Relaxed structures: Im-3m V(100) on I-42d MgSiAs2(001)

4 cells of V(100) on 1 of MgSiAs2(001), with [010] along [100]; the film is strained by −1.0% and −1.0% in the plane and +1.1% along its normal. The learned potential PET-MAD placed the film on the substrate, for up to three pairs of terminations. DFT then relaxed up to 6 Å on each side of the interface, with the rest of the substrate held and the rest of the film rigid, and the same atoms of each slab alone.

The interface (As18Mg9Si9V32), relaxed in r2SCAN+rVV10:
68
Lattice="5.9008 0 0 0 5.9008 0 0 0 48" pbc="T T F"
As 1.147 3.676 6.555
Mg 0.344 5.646 7.974
Si 2.47 3.303 8.252
As 4.202 4.504 9.316
As 1.698 1.444 9.413
Mg 5.837 2.935 10.666
Si 2.97 0.004 10.784
As 1.448 4.613 12.041
As 4.425 1.275 12.099
Si 0 0 13.4
Mg 2.95 2.95 13.4
As 1.262 1.475 14.734
As 4.638 4.426 14.734
Mg 2.95 0 16.067
Si 0 2.95 16.067
As 4.426 1.688 17.401
As 1.475 4.213 17.401
Mg 0 0 18.735
Si 2.95 2.95 18.735
As 1.688 1.475 20.069
As 4.213 4.426 20.069
Si 2.95 0 21.402
Mg 0 2.95 21.402
As 4.426 1.262 22.736
As 1.475 4.638 22.736
Si 0 0 24.07
Mg 2.95 2.95 24.07
As 1.276 1.45 25.415
As 4.619 4.454 25.411
Si 0.016 2.971 26.698
Mg 2.949 5.899 26.865
As 4.449 1.804 28.077
As 1.57 4.014 28.065
Mg 0.056 5.83 29.015
Si 3.059 2.826 29.79
As 3.101 5.777 30.013
V 1.428 4.227 31.028
V 4.738 1.425 31.106
V 1.56 1.4 31.169
V 4.623 4.234 31.152
V 3.1 2.797 32.544
V 0.14 5.75 32.538
V 0.147 2.808 32.606
V 3.092 5.747 32.601
V 1.658 1.298 34.044
V 4.535 4.279 34.041
V 4.566 1.308 34.071
V 1.631 4.269 34.062
V 0.153 2.781 35.607
V 3.1 2.784 35.561
V 0.15 5.734 35.583
V 3.101 5.732 35.559
V 1.627 1.305 37.043
V 4.578 1.305 37.043
V 1.627 4.255 37.043
V 4.578 4.255 37.043
V 0.151 2.779 38.582
V 3.102 2.779 38.582
V 0.151 5.73 38.582
V 3.102 5.73 38.582
V 1.627 1.301 40.09
V 4.577 1.301 40.09
V 1.627 4.251 40.09
V 4.577 4.251 40.09
V 0.148 2.774 41.448
V 3.099 2.774 41.448
V 0.148 5.724 41.448
V 3.099 5.724 41.448

The strained slab of Im-3m V(100) alone (V32), relaxed in r2SCAN+rVV10:
32
Lattice="5.9008 0 0 0 5.9008 0 0 0 24" pbc="T T F"
V 1.63 1.303 6.936
V 4.58 1.303 6.936
V 1.63 4.254 6.936
V 4.58 4.254 6.936
V 0.156 2.78 8.238
V 3.106 2.78 8.238
V 0.156 5.731 8.238
V 3.106 5.731 8.238
V 1.632 1.306 9.731
V 4.582 1.306 9.731
V 1.632 4.257 9.731
V 4.582 4.257 9.731
V 0.158 2.783 11.271
V 3.108 2.783 11.271
V 0.158 5.733 11.271
V 3.108 5.733 11.271
V 1.633 1.308 12.729
V 4.584 1.308 12.729
V 1.633 4.259 12.729
V 4.584 4.259 12.729
V 0.158 2.783 14.268
V 3.108 2.783 14.268
V 0.158 5.733 14.268
V 3.108 5.733 14.268
V 1.633 1.304 15.775
V 4.583 1.304 15.775
V 1.633 4.254 15.775
V 4.583 4.254 15.775
V 0.154 2.777 17.134
V 3.105 2.777 17.134
V 0.154 5.727 17.134
V 3.105 5.727 17.134
